Relaxed structures from a DFT study of a free-standing (010) film of 2 cation layers cut from non-polar orthorhombic (Pbcn) ZrO2; indexed on a 5.0 × 5.6 × 5.2 Å cell, bare

They can include metastable forms, forms that only their symmetry keeps from distorting, and reference structures, such as a clean host or a free molecule. Many lattices were held, and may come from another functional. Learned potentials proposed many of the starting structures, and made any amorphous part.

A film (8 O and 4 Zr atoms), relaxed in r2SCAN+rVV10:
12
Lattice="5.0287 0 0 0 5.183 0 0 0 18.5" pbc="T T F"
O 3.77 2.595 7.008
O 1.256 5.18 7.009
Zr 2.513 1.295 7.914
Zr 5.027 3.887 7.924
O 3.773 0.008 8.798
O 1.255 2.585 8.798
O 3.775 2.602 9.702
O 1.255 5.178 9.702
Zr 0.001 1.299 10.577
Zr 2.516 3.891 10.585
O 3.771 0.007 11.492
O 1.259 2.592 11.492

A film (8 O and 4 Zr atoms), relaxed in r2SCAN+rVV10:
12
Lattice="5.0287 0 0 0 5.183 0 0 0 18.5" pbc="T T F"
O 1.399 0.201 6.993
O 3.913 2.793 6.993
Zr 2.687 1.516 7.893
Zr 0.173 4.108 7.893
O 3.832 0.106 8.762
O 1.318 2.698 8.762
O 3.692 2.515 9.738
O 1.178 5.106 9.738
Zr 4.838 1.105 10.607
Zr 2.324 3.697 10.607
O 1.098 2.421 11.507
O 3.612 5.012 11.507
